Relaxed surfaces of MnCo3B4 (Pm)

Miller indices refer to the conventional cell with roughly a = 4.0 Å, b = 3.0 Å, c = 5.3 Å, beta = 90.4°. A slab's termination, or an adsorbate's site, needn't be the most stable one. Unless it was free, the lattice is the bulk crystal's, which may come from another functional.

A (012) slab with OH added as an adsorbate (B40Co30HMn10O, net moment 37 μB), relaxed in r2SCAN with the first 40 atoms held:
82
Lattice="7.8727 0 0 -0.0855 8.0033 0 0 0 23.0103" pbc="T T F"
B 1.87 1.766 5.927
B 5.806 1.766 5.927
B 0.875 5.722 5.996
B 4.811 5.722 5.996
Co 0.855 3.633 6.229
Co 4.792 3.633 6.229
Co 1.792 7.632 6.209
Co 5.728 7.632 6.209
B 2.809 3.16 6.39
B 6.745 3.16 6.39
Mn 3.844 1.281 6.451
Mn 7.78 1.281 6.451
Co 2.821 5.266 6.515
Co 6.757 5.266 6.515
B 3.779 7.079 6.515
B 7.715 7.079 6.515
B 1.917 4.018 7.88
B 5.854 4.018 7.88
B 0.828 7.982 7.909
B 4.764 7.982 7.909
Co 1.899 1.917 8.034
Co 5.836 1.917 8.034
Co 0.848 5.885 8.062
Co 4.784 5.885 8.062
Mn 3.851 3.5 8.479
Mn 7.788 3.5 8.479
Co 2.83 7.521 8.458
Co 6.766 7.521 8.458
B 2.803 5.4 8.594
B 6.739 5.4 8.594
B 3.912 1.335 8.665
B 7.849 1.335 8.665
B 0.948 2.234 9.916
B 4.884 2.234 9.916
B 1.88 6.284 9.86
B 5.816 6.284 9.86
Co 0.944 0.119 10.045
Co 4.881 0.119 10.045
Co 1.916 4.13 10.035
Co 5.853 4.13 10.035
Co 2.92 1.782 10.447
Co 6.86 1.785 10.449
Mn 3.838 5.756 10.474
Mn 7.774 5.759 10.477
B 2.797 7.662 10.56
B 6.75 7.663 10.572
B -0.015 3.588 10.657
B 3.922 3.589 10.65
B 1.954 0.567 11.812
B 5.912 0.574 11.806
B 0.952 4.488 11.9
B 4.89 4.487 11.896
Co 1.895 6.432 12.041
Co 5.829 6.448 12.046
Co 0.935 2.382 12.092
Co 4.87 2.371 12.072
Co 2.908 4.019 12.393
Co 6.84 4.029 12.394
Mn 3.85 7.979 12.392
Mn 7.871 0 12.504
B 2.884 1.919 12.577
B 6.82 1.921 12.595
B 3.899 5.826 12.641
B -0.017 5.833 12.65
Co 2.06 0.505 13.903
Co 5.892 0.532 13.906
B 5.945 2.769 13.933
B 2.025 2.759 13.951
Co 0.934 4.549 13.966
Co 4.858 4.564 13.961
B 0.946 6.643 14.044
B 4.883 6.653 14.048
Co 6.844 6.171 14.329
Co 2.919 6.196 14.356
B 2.914 4.143 14.487
B 6.843 4.144 14.48
Mn 0.02 2.143 14.587
Mn 3.968 2.133 14.56
B 3.869 7.986 14.56
B -0.081 7.897 14.811
O 0.108 0.531 16.095
H 0.985 0.402 16.482
